Relaxed structures: C2/c BiVO4(010) on P63/mmc YCuO2(10-10)

3 cells of BiVO4(010) on 2 of YCuO2(10-10), with [100] along [1-210]; the film is strained by +4.6% and −2.7% in the plane and −0.9% along its normal. The learned potential PET-MAD placed the film on the substrate, for up to three pairs of terminations. DFT then relaxed up to 6 Å on each side of the interface, with the rest of the substrate held and the rest of the film rigid, and the same atoms of each slab alone.

The interface (24 Bi, 24 Cu, 144 O, 24 V and 24 Y atoms), relaxed in r2SCAN+rVV10:
240
Lattice="-7.0377 0 0 -3.5188 -11.3472 0 0 0 53.76" pbc="T T F"
O -7.034 -10.315 6.749
O -3.515 -10.315 6.749
Cu -7.033 -8.512 6.782
Cu -3.514 -8.512 6.782
O -7.042 -6.711 6.752
O -3.523 -6.711 6.752
Y -8.794 -11.166 7.676
Y -5.275 -11.166 7.676
Y -8.801 -5.856 7.677
Y -5.283 -5.856 7.677
O -7.04 -4.644 8.648
O -3.521 -4.644 8.648
O -7.033 -1.031 8.649
O -3.514 -1.031 8.649
Cu -7.036 -2.837 8.741
Cu -3.517 -2.837 8.741
O -8.796 -10.32 9.71
O -5.277 -10.32 9.71
Cu -8.797 -8.51 9.701
Cu -5.278 -8.51 9.701
O -8.798 -6.701 9.711
O -5.279 -6.701 9.711
Y -7.039 -5.634 10.696
Y -3.52 -5.634 10.696
Y -7.037 -0.038 10.696
Y -3.518 -0.038 10.696
O -5.278 -4.649 11.716
O -1.759 -4.649 11.716
Cu -5.278 -2.837 11.716
Cu -1.759 -2.837 11.716
O -5.278 -1.024 11.716
O -1.759 -1.024 11.716
O -7.038 -10.323 12.731
O -3.519 -10.323 12.731
Cu -7.038 -8.51 12.731
Cu -3.519 -8.51 12.731
O -7.038 -6.698 12.731
O -3.519 -6.698 12.731
Y -5.278 -5.674 13.747
Y -1.759 -5.674 13.747
Y -5.278 0 13.747
Y -1.759 0 13.747
O -7.038 -4.649 14.763
O -3.519 -4.649 14.763
Cu -7.038 -2.837 14.763
Cu -3.519 -2.837 14.763
O -7.038 -1.024 14.763
O -3.519 -1.024 14.763
O -8.797 -10.323 15.779
O -5.278 -10.323 15.779
Cu -8.797 -8.51 15.779
Cu -5.278 -8.51 15.779
O -8.797 -6.698 15.779
O -5.278 -6.698 15.779
Y -7.038 -5.674 16.795
Y -3.519 -5.674 16.795
Y -3.519 0 16.795
Y 0 0 16.795
O -5.278 -4.649 17.81
O -1.759 -4.649 17.81
Cu -5.278 -2.837 17.81
Cu -1.759 -2.837 17.81
O -5.278 -1.024 17.81
O -1.759 -1.024 17.81
O -7.029 -10.32 18.837
O -3.512 -10.322 18.826
Cu -7.036 -8.512 18.822
O -7.045 -6.703 18.836
O -3.525 -6.702 18.823
Cu -3.52 -8.512 18.873
Y -5.265 -5.659 19.843
Y -1.791 -5.649 19.839
Y -5.289 -0.014 19.85
Y -1.728 -0.03 19.845
O -3.531 -4.539 20.835
O -7.021 -1.142 20.838
O -7.048 -4.774 20.899
O -3.51 -0.907 20.898
Cu -7.025 -2.95 20.993
Cu -3.529 -2.73 20.995
Cu -9.117 -8.513 21.786
Cu -4.952 -8.523 21.774
O -9.021 -6.71 21.85
O -8.972 -10.309 21.876
O -5.049 -10.325 21.85
O -5.097 -6.725 21.862
Y -7.002 -10.977 22.791
Y -7.063 -6.07 22.764
Y -3.537 -5.394 22.939
Y -7.022 -0.29 22.948
Cu -5.285 -2.84 23.48
Cu -1.755 -2.84 23.465
O -5.617 -4.682 23.734
O -1.441 -4.619 23.756
O -2.072 -1.065 23.752
O -4.939 -1.002 23.766
O -6.701 -9.708 24.686
O -7.308 -7.024 24.848
O -3.693 -10.868 25.094
O -3.359 -6.18 25.073
O -3.739 -3.376 25.127
O -6.843 -2.316 25.088
Bi -7.05 -4.56 25.636
Bi -3.538 -1.222 25.692
V -7.024 -8.448 25.767
Bi -3.516 -8.565 26.099
V -3.518 -4.808 26.093
V -7.045 -0.926 26.084
O -8.411 -8.934 26.682
O -5.636 -8.131 26.75
O -2.062 -4.437 26.932
O -1.451 -1.325 26.941
O -4.942 -5.103 26.985
O -5.595 -0.654 26.958
O -3.869 -9.991 27.783
O -3.145 -7.114 27.79
O -6.633 -10.752 27.874
O -7.43 -6.343 27.874
O -6.633 -3.191 27.876
O -3.896 -2.533 27.86
Bi -8.728 -10.524 28.812
V -5.26 -10.412 28.799
V -8.799 -6.692 28.804
Bi -5.325 -6.57 28.799
V -5.265 -2.867 28.832
Bi -1.746 -2.873 28.777
O -5.627 -8.994 29.69
O -8.418 -8.12 29.685
O -2.146 -5.239 29.666
O -4.924 -4.343 29.704
O -5.601 -1.388 29.709
O -1.35 -0.518 29.66
O -7.376 -10.869 30.733
O -3.153 -10.014 30.736
O -3.857 -7.087 30.733
O -6.671 -6.231 30.736
O -7.376 -3.304 30.733
O -3.153 -2.449 30.736
Bi -7.026 -8.543 31.625
V -3.508 -8.548 31.612
V -7.027 -4.766 31.612
Bi -3.507 -4.761 31.625
Bi -7.026 -0.979 31.625
V -3.508 -0.983 31.612
O -4.884 -8.919 32.574
O -9.172 -8.175 32.573
O -8.403 -5.136 32.574
O -5.653 -4.393 32.573
O -4.884 -1.354 32.574
O -2.134 -0.611 32.573
O -10.164 -10.807 33.575
O -7.412 -10.066 33.577
O -6.645 -7.025 33.575
O -3.893 -6.284 33.577
O -3.126 -3.243 33.575
O -7.412 -2.501 33.577
V -8.787 -10.439 34.538
Bi -5.269 -10.437 34.527
Bi -8.788 -6.655 34.527
V -5.268 -6.657 34.538
Bi -5.269 -2.872 34.527
V -1.75 -2.874 34.538
O -9.139 -8.976 35.417
O -4.914 -8.121 35.413
O -5.62 -5.194 35.417
O -1.396 -4.338 35.413
O -2.101 -1.412 35.417
O -4.914 -0.556 35.413
O -3.857 -10.869 36.461
O -6.671 -10.014 36.464
O -7.376 -7.087 36.461
O -3.153 -6.231 36.464
O -3.857 -3.304 36.461
O -6.671 -2.449 36.464
V -7.027 -8.548 37.339
V -3.508 -4.766 37.339
V -7.027 -0.983 37.339
Bi -3.507 -8.543 37.352
Bi -7.026 -4.761 37.352
Bi -3.507 -0.979 37.352
O -8.403 -8.919 38.301
O -5.653 -8.175 38.301
O -4.884 -5.136 38.301
O -2.134 -4.393 38.301
O -1.365 -1.354 38.301
O -5.653 -0.611 38.301
O -6.645 -10.807 39.302
O -3.893 -10.066 39.304
O -3.126 -7.025 39.302
O -7.412 -6.284 39.304
O -6.645 -3.243 39.302
O -3.893 -2.501 39.304
Bi -8.788 -10.437 40.254
V -5.268 -10.439 40.266
V -8.787 -6.657 40.266
Bi -5.269 -6.655 40.254
V -5.268 -2.874 40.266
Bi -1.75 -2.872 40.254
O -5.62 -8.976 41.145
O -8.433 -8.121 41.141
O -2.101 -5.194 41.145
O -4.914 -4.338 41.141
O -5.62 -1.412 41.145
O -1.396 -0.556 41.141
O -7.416 -10.905 42.24
O -3.121 -9.972 42.188
O -3.897 -7.123 42.24
O -6.64 -6.189 42.188
O -7.416 -3.34 42.24
O -3.121 -2.407 42.188
V -3.478 -8.553 43.08
V -6.997 -4.771 43.08
V -3.478 -0.988 43.08
Bi -7.031 -8.539 43.152
Bi -3.512 -4.756 43.152
Bi -7.031 -0.974 43.152
O -9.162 -8.145 44.042
O -5.643 -4.362 44.042
O -2.124 -0.58 44.042
O -4.887 -8.957 44.066
O -8.406 -5.175 44.066
O -4.887 -1.392 44.066
O -10.187 -10.783 44.922
O -6.669 -7.001 44.922
O -3.15 -3.218 44.922
O -7.251 -9.923 45.102
O -3.732 -6.141 45.102
O -7.251 -2.358 45.102
V -8.749 -10.502 45.922
Bi -5.162 -10.219 45.881
V -5.23 -6.719 45.922
Bi -8.681 -6.437 45.881
V -1.711 -2.937 45.922
Bi -5.162 -2.654 45.881
O -4.927 -8.198 46.74
O -1.408 -4.415 46.74
O -4.927 -0.633 46.74
O -9.181 -9.383 47
O -5.663 -5.601 47
O -2.144 -1.819 47

The strained slab of C2/c BiVO4(010) alone (24 Bi, 96 O and 24 V atoms), relaxed in r2SCAN+rVV10:
144
Lattice="-7.0377 0 0 -3.5188 -11.3472 0 0 0 35.84" pbc="T T F"
O -3.908 -11.276 6.867
O -7.427 -7.49 6.869
O -3.906 -3.709 6.868
O -6.679 -10.088 7.123
O -3.158 -6.307 7.123
O -6.677 -2.526 7.123
V -6.984 -8.61 7.938
V -3.463 -4.828 7.938
V -6.982 -1.047 7.937
Bi -3.394 -8.321 7.976
Bi -6.912 -4.541 7.976
Bi -3.392 -0.757 7.975
O -5.482 -8.027 8.754
O -1.962 -4.246 8.755
O -5.481 -0.462 8.753
O -8.425 -8.896 8.939
O -4.905 -5.114 8.938
O -1.385 -1.333 8.938
O -6.639 -10.848 9.791
O -3.876 -10.035 9.814
O -3.119 -7.066 9.791
O -7.394 -6.253 9.814
O -6.639 -3.284 9.792
O -3.876 -2.47 9.814
Bi -8.783 -10.427 10.707
Bi -5.263 -6.645 10.707
Bi -1.745 -2.862 10.707
V -5.23 -10.447 10.777
V -8.748 -6.664 10.777
V -5.23 -2.882 10.777
O -5.65 -9.017 11.617
O -2.131 -5.235 11.617
O -5.65 -1.452 11.616
O -8.391 -8.088 11.665
O -4.872 -4.306 11.665
O -1.354 -0.523 11.665
O -7.371 -10.871 12.713
O -3.147 -10.015 12.717
O -3.852 -7.088 12.713
O -6.666 -6.233 12.717
O -7.371 -3.306 12.713
O -3.147 -2.451 12.717
Bi -7.021 -8.545 13.605
V -3.503 -8.55 13.592
V -7.022 -4.767 13.592
Bi -3.502 -4.763 13.605
Bi -7.021 -0.98 13.605
V -3.503 -0.985 13.592
O -4.879 -8.92 14.554
O -9.167 -8.177 14.554
O -8.398 -5.138 14.554
O -5.648 -4.394 14.554
O -4.879 -1.356 14.554
O -2.129 -0.612 14.554
O -10.158 -10.809 15.555
O -7.407 -10.068 15.557
O -6.639 -7.026 15.555
O -3.888 -6.285 15.557
O -3.121 -3.244 15.555
O -7.407 -2.503 15.557
V -8.782 -10.44 16.519
Bi -5.263 -10.439 16.507
Bi -8.782 -6.656 16.507
V -5.263 -6.658 16.519
Bi -5.263 -2.874 16.507
V -1.744 -2.876 16.519
O -9.133 -8.978 17.398
O -4.909 -8.122 17.394
O -5.615 -5.196 17.398
O -1.39 -4.34 17.394
O -2.096 -1.413 17.398
O -4.909 -0.557 17.394
O -3.852 -10.871 18.441
O -6.666 -10.015 18.444
O -7.371 -7.088 18.441
O -3.147 -6.233 18.444
O -3.852 -3.306 18.441
O -6.666 -2.451 18.444
V -7.022 -8.55 19.32
Bi -3.502 -8.545 19.333
Bi -7.021 -4.763 19.333
V -3.503 -4.767 19.32
V -7.022 -0.985 19.32
Bi -3.502 -0.98 19.333
O -8.398 -8.92 20.282
O -5.648 -8.177 20.282
O -4.879 -5.138 20.282
O -2.129 -4.394 20.282
O -1.36 -1.356 20.282
O -5.648 -0.612 20.282
O -6.639 -10.809 21.283
O -3.888 -10.068 21.285
O -3.121 -7.026 21.283
O -7.407 -6.285 21.285
O -6.639 -3.244 21.283
O -3.888 -2.503 21.285
Bi -8.782 -10.439 22.235
V -5.263 -10.44 22.247
V -8.782 -6.658 22.247
Bi -5.263 -6.656 22.235
V -5.263 -2.876 22.247
Bi -1.745 -2.874 22.235
O -5.615 -8.978 23.125
O -8.428 -8.122 23.122
O -2.096 -5.196 23.125
O -4.909 -4.34 23.122
O -5.615 -1.413 23.125
O -1.39 -0.557 23.122
O -7.411 -10.907 24.221
O -3.116 -9.973 24.169
O -3.892 -7.124 24.221
O -6.635 -6.191 24.169
O -7.411 -3.342 24.221
O -3.116 -2.408 24.169
V -3.473 -8.555 25.061
Bi -7.026 -8.54 25.133
V -6.992 -4.772 25.061
Bi -3.507 -4.758 25.133
Bi -7.026 -0.975 25.133
V -3.473 -0.99 25.061
O -4.882 -8.959 26.047
O -9.156 -8.146 26.022
O -8.401 -5.176 26.047
O -5.638 -4.364 26.022
O -4.882 -1.394 26.047
O -2.119 -0.581 26.022
O -10.182 -10.785 26.903
O -6.663 -7.002 26.903
O -3.144 -3.22 26.903
O -7.245 -9.925 27.083
O -3.727 -6.142 27.083
O -7.245 -2.36 27.083
V -8.744 -10.503 27.902
Bi -5.157 -10.221 27.862
V -5.225 -6.721 27.902
Bi -8.676 -6.438 27.862
V -1.706 -2.938 27.902
Bi -5.157 -2.656 27.862
O -4.922 -8.199 28.721
O -1.403 -4.417 28.721
O -4.922 -0.634 28.721
O -9.176 -9.385 28.98
O -5.657 -5.603 28.98
O -2.139 -1.82 28.98

The interface (24 Bi, 24 Cu, 144 O, 24 V and 24 Y atoms), relaxed in r2SCAN+rVV10:
240
Lattice="-7.0377 0 0 -3.5188 -11.3472 0 0 0 53.76" pbc="T T F"
O -7.034 -10.315 6.786
O -3.515 -10.315 6.786
Cu -7.033 -8.512 6.819
Cu -3.514 -8.512 6.819
O -7.042 -6.711 6.789
O -3.523 -6.711 6.789
Y -8.794 -11.166 7.713
Y -5.275 -11.166 7.713
Y -8.801 -5.856 7.713
Y -5.283 -5.856 7.713
O -7.04 -4.644 8.685
O -3.521 -4.644 8.685
O -7.033 -1.031 8.686
O -3.514 -1.031 8.686
Cu -7.036 -2.837 8.777
Cu -3.517 -2.837 8.777
O -8.796 -10.32 9.747
O -5.277 -10.32 9.747
Cu -8.797 -8.51 9.738
Cu -5.278 -8.51 9.738
O -8.798 -6.701 9.748
O -5.279 -6.701 9.748
Y -7.039 -5.634 10.733
Y -3.52 -5.634 10.733
Y -7.037 -0.038 10.733
Y -3.518 -0.038 10.733
O -5.278 -4.649 11.752
O -1.759 -4.649 11.752
Cu -5.278 -2.837 11.752
Cu -1.759 -2.837 11.752
O -5.278 -1.024 11.752
O -1.759 -1.024 11.752
O -7.038 -10.323 12.768
O -3.519 -10.323 12.768
Cu -7.038 -8.51 12.768
Cu -3.519 -8.51 12.768
O -7.038 -6.698 12.768
O -3.519 -6.698 12.768
Y -5.278 -5.674 13.784
Y -1.759 -5.674 13.784
Y -5.278 0 13.784
Y -1.759 0 13.784
O -7.038 -4.649 14.8
O -3.519 -4.649 14.8
Cu -7.038 -2.837 14.8
Cu -3.519 -2.837 14.8
O -7.038 -1.024 14.8
O -3.519 -1.024 14.8
O -8.797 -10.323 15.816
O -5.278 -10.323 15.816
Cu -8.797 -8.51 15.816
Cu -5.278 -8.51 15.816
O -8.797 -6.698 15.816
O -5.278 -6.698 15.816
Y -7.038 -5.674 16.831
Y -3.519 -5.674 16.831
Y -3.519 0 16.831
Y 0 0 16.831
O -5.278 -4.649 17.847
O -1.759 -4.649 17.847
Cu -5.278 -2.837 17.847
Cu -1.759 -2.837 17.847
O -5.278 -1.024 17.847
O -1.759 -1.024 17.847
O -7.066 -10.316 18.856
O -3.516 -10.316 18.855
Cu -7.07 -8.508 18.861
Cu -3.485 -8.508 18.884
O -7.051 -6.704 18.865
O -3.476 -6.703 18.859
Y -5.29 -11.306 19.865
Y -5.25 -5.718 19.877
Y -1.754 -5.639 19.906
Y -5.3 -0.027 19.866
O -6.972 -4.704 20.891
O -3.541 -4.604 20.882
O -7.084 -1.071 20.856
O -3.514 -0.981 20.899
Cu -7.013 -2.887 20.981
Cu -3.549 -2.797 20.986
Cu -8.935 -8.517 21.8
Cu -5.165 -8.493 21.832
O -8.9 -10.304 21.866
O -5.258 -10.295 21.896
O -8.87 -6.74 21.925
O -5.161 -6.69 21.911
Y -7.11 -11.259 22.883
Y -7.025 -5.823 22.892
Y -7.05 -0.106 22.889
Y -3.468 -5.492 22.978
Cu -5.356 -2.893 23.161
O -1.596 -4.469 23.261
Cu -1.707 -2.67 23.529
O -5.242 -1.15 23.516
O -5.404 -4.595 23.906
O -1.874 -0.855 24.031
O -6.612 -7.172 24.856
O -7.504 -10.289 25.016
O -3.809 -6.797 24.959
O -10.301 -10.73 25.102
O -3.126 -3.797 25.336
O -7.621 -3.078 25.387
V -5.247 -7.037 25.879
Bi -5.323 -3.501 25.852
Bi -5.343 -11.117 26.044
V -8.833 -10.677 26.02
Bi -8.791 -7.09 26.312
V -1.87 -3.388 26.396
O -5.017 -8.46 26.774
O -5.568 -5.548 26.816
O -4.977 -0.756 26.839
O -2.247 -1.745 27.039
O -9.104 -9.261 27.054
O -8.485 -4.955 27.168
O -3.939 -11.302 27.981
O -7.41 -7.434 28.024
O -3.153 -6.76 28.005
O -3.777 -3.73 28.027
O -6.785 -2.854 28.042
O -6.672 -10.38 28.074
V -7.117 -8.96 28.896
Bi -3.614 -9.017 28.87
Bi -6.996 -5.174 28.916
V -3.445 -5.206 28.859
V -7.146 -1.412 28.897
Bi -3.609 -1.404 28.905
O -8.513 -9.364 29.826
O -4.807 -5.561 29.81
O -1.513 -1.798 29.84
O -5.76 -8.551 29.857
O -2.115 -4.827 29.866
O -5.791 -1.026 29.863
O -6.711 -11.231 30.85
O -3.96 -10.49 30.852
O -3.192 -7.449 30.85
O -7.478 -6.707 30.852
O -6.711 -3.666 30.85
O -3.96 -2.925 30.852
Bi -8.854 -10.861 31.802
V -5.335 -10.863 31.814
V -8.853 -7.08 31.814
Bi -5.335 -7.078 31.802
V -5.335 -3.298 31.814
Bi -1.816 -3.296 31.802
O -5.686 -9.4 32.693
O -8.499 -8.544 32.689
O -2.167 -5.618 32.693
O -4.981 -4.762 32.689
O -5.686 -1.835 32.693
O -1.462 -0.98 32.689
O -7.442 -11.293 33.736
O -10.256 -10.438 33.739
O -3.923 -7.511 33.736
O -6.738 -6.655 33.739
O -7.442 -3.728 33.736
O -3.219 -2.873 33.739
Bi -7.092 -8.967 34.628
V -3.575 -8.972 34.615
V -7.093 -5.189 34.615
Bi -3.573 -5.185 34.628
Bi -7.092 -1.402 34.628
V -3.575 -1.407 34.615
O -4.95 -9.343 35.577
O -9.238 -8.599 35.577
O -8.469 -5.56 35.577
O -5.719 -4.817 35.577
O -4.951 -1.778 35.577
O -2.2 -1.034 35.577
O -10.23 -11.231 36.578
O -7.478 -10.49 36.58
O -6.711 -7.449 36.578
O -3.96 -6.707 36.58
O -3.192 -3.666 36.578
O -7.478 -2.925 36.58
V -8.853 -10.863 37.542
Bi -5.335 -10.861 37.53
Bi -8.854 -7.078 37.53
V -5.335 -7.08 37.542
Bi -5.335 -3.296 37.53
V -1.816 -3.298 37.542
O -9.205 -9.4 38.42
O -4.981 -8.544 38.417
O -5.686 -5.618 38.42
O -8.499 -4.762 38.417
O -2.167 -1.835 38.42
O -4.981 -0.98 38.417
O -3.923 -11.293 39.464
O -6.738 -10.438 39.467
O -7.442 -7.511 39.464
O -3.219 -6.655 39.467
O -3.923 -3.728 39.464
O -6.738 -2.873 39.467
V -7.093 -8.972 40.343
V -3.575 -5.189 40.343
V -7.093 -1.407 40.343
Bi -3.573 -8.967 40.355
Bi -7.092 -5.185 40.355
Bi -3.573 -1.402 40.355
O -8.469 -9.343 41.304
O -5.719 -8.599 41.304
O -4.951 -5.56 41.304
O -2.2 -4.817 41.304
O -1.432 -1.778 41.304
O -5.719 -1.034 41.304
O -6.66 -11.248 42.362
O -4.016 -10.479 42.367
O -3.141 -7.466 42.362
O -7.535 -6.697 42.367
O -6.66 -3.683 42.362
O -4.016 -2.914 42.367
Bi -8.852 -10.862 43.315
V -5.338 -10.863 43.35
V -8.857 -7.081 43.35
Bi -5.334 -7.08 43.315
V -5.338 -3.298 43.35
Bi -1.815 -3.297 43.315
O -5.686 -9.324 44.173
O -8.499 -8.615 44.173
O -2.168 -5.541 44.173
O -4.98 -4.832 44.173
O -5.686 -1.759 44.173
O -1.461 -1.05 44.173
O -7.381 -11.171 45.139
O -3.862 -7.388 45.139
O -7.381 -3.606 45.139
O -3.274 -10.555 45.152
O -6.793 -6.772 45.152
O -3.274 -2.99 45.152
Bi -7.087 -8.968 45.959
V -3.572 -8.967 45.989
V -7.091 -5.185 45.989
Bi -3.568 -5.186 45.959
Bi -7.087 -1.403 45.959
V -3.572 -1.403 45.989
O -4.899 -9.198 46.956
O -9.295 -8.726 46.964
O -8.418 -5.416 46.956
O -5.777 -4.944 46.964
O -4.899 -1.633 46.956
O -2.258 -1.161 46.964

The strained slab of C2/c BiVO4(010) alone (24 Bi, 96 O and 24 V atoms), relaxed in r2SCAN+rVV10:
144
Lattice="-7.0377 0 0 -3.5188 -11.3472 0 0 0 35.84" pbc="T T F"
O -10.173 -11.111 7.046
O -7.528 -10.646 7.046
O -6.655 -7.329 7.046
O -4.011 -6.863 7.045
O -3.133 -3.548 7.045
O -7.526 -3.082 7.046
V -8.851 -10.877 8.013
Bi -5.331 -10.876 8.043
Bi -8.85 -7.094 8.043
V -5.332 -7.094 8.013
Bi -5.332 -3.312 8.044
V -1.812 -3.312 8.012
O -9.138 -9.287 8.855
O -5.044 -8.681 8.858
O -5.62 -5.504 8.854
O -1.525 -4.9 8.859
O -2.101 -1.723 8.854
O -5.045 -1.117 8.859
O -3.931 -11.221 9.821
O -6.731 -10.531 9.821
O -7.45 -7.439 9.821
O -3.213 -6.748 9.821
O -3.93 -3.657 9.822
O -6.731 -2.966 9.821
V -7.089 -8.984 10.634
V -3.57 -5.202 10.635
V -7.088 -1.419 10.634
Bi -3.571 -8.984 10.674
Bi -7.089 -5.201 10.675
Bi -3.57 -1.419 10.674
O -8.405 -9.369 11.624
O -5.773 -8.601 11.625
O -4.886 -5.586 11.625
O -2.254 -4.819 11.626
O -1.367 -1.804 11.624
O -5.773 -1.036 11.625
O -6.704 -11.246 12.691
O -3.953 -10.505 12.693
O -3.185 -7.464 12.691
O -7.472 -6.723 12.693
O -6.704 -3.681 12.691
O -3.953 -2.94 12.693
Bi -8.847 -10.876 13.643
Bi -5.328 -7.094 13.643
Bi -1.809 -3.311 13.643
V -5.328 -10.878 13.654
V -8.846 -7.095 13.654
V -5.328 -3.313 13.654
O -5.679 -9.415 14.533
O -8.492 -8.559 14.529
O -2.16 -5.633 14.533
O -4.974 -4.777 14.529
O -5.679 -1.851 14.533
O -1.455 -0.995 14.529
O -7.435 -11.308 15.576
O -10.25 -10.453 15.58
O -3.917 -7.526 15.576
O -6.731 -6.67 15.58
O -7.435 -3.743 15.576
O -3.212 -2.888 15.58
Bi -7.085 -8.982 16.468
V -3.568 -8.987 16.455
V -7.087 -5.205 16.455
Bi -3.566 -5.2 16.468
Bi -7.085 -1.418 16.468
V -3.568 -1.422 16.455
O -4.944 -9.358 17.417
O -9.231 -8.614 17.417
O -8.463 -5.575 17.417
O -5.712 -4.832 17.417
O -4.944 -1.793 17.417
O -2.194 -1.05 17.417
O -10.223 -11.246 18.418
O -7.471 -10.505 18.42
O -6.704 -7.464 18.418
O -3.953 -6.723 18.42
O -3.185 -3.681 18.418
O -7.471 -2.94 18.42
V -8.846 -10.878 19.382
Bi -5.328 -10.876 19.37
Bi -8.847 -7.094 19.37
V -5.328 -7.095 19.382
Bi -5.328 -3.311 19.37
V -1.809 -3.313 19.382
O -9.198 -9.415 20.261
O -4.974 -8.559 20.257
O -5.679 -5.633 20.261
O -8.492 -4.777 20.257
O -2.16 -1.851 20.261
O -4.974 -0.995 20.257
O -3.917 -11.308 21.304
O -6.731 -10.453 21.307
O -7.435 -7.526 21.304
O -3.212 -6.67 21.307
O -3.917 -3.743 21.304
O -6.731 -2.888 21.307
V -7.087 -8.987 22.183
Bi -3.566 -8.982 22.196
Bi -7.085 -5.2 22.196
V -3.568 -5.205 22.183
V -7.087 -1.422 22.183
Bi -3.566 -1.418 22.196
O -8.463 -9.358 23.145
O -5.712 -8.614 23.145
O -4.944 -5.575 23.145
O -2.194 -4.832 23.145
O -1.425 -1.793 23.145
O -5.712 -1.05 23.145
O -6.653 -11.263 24.203
O -4.01 -10.494 24.207
O -3.135 -7.481 24.203
O -7.528 -6.712 24.207
O -6.653 -3.699 24.203
O -4.01 -2.929 24.207
Bi -8.846 -10.877 25.155
V -5.331 -10.878 25.19
V -8.85 -7.096 25.19
Bi -5.327 -7.095 25.155
V -5.331 -3.313 25.19
Bi -1.808 -3.312 25.155
O -5.679 -9.339 26.013
O -8.492 -8.63 26.014
O -2.161 -5.556 26.013
O -4.973 -4.847 26.014
O -5.679 -1.774 26.013
O -1.454 -1.065 26.014
O -7.374 -11.186 26.98
O -10.305 -10.57 26.993
O -3.855 -7.403 26.98
O -6.786 -6.787 26.993
O -7.374 -3.621 26.98
O -3.267 -3.005 26.993
Bi -7.08 -8.983 27.8
V -3.566 -8.983 27.829
V -7.084 -5.2 27.829
Bi -3.561 -5.201 27.8
Bi -7.08 -1.419 27.8
V -3.566 -1.418 27.829
O -4.893 -9.213 28.796
O -9.288 -8.741 28.804
O -8.411 -5.431 28.796
O -5.77 -4.959 28.804
O -4.893 -1.649 28.796
O -2.251 -1.177 28.804
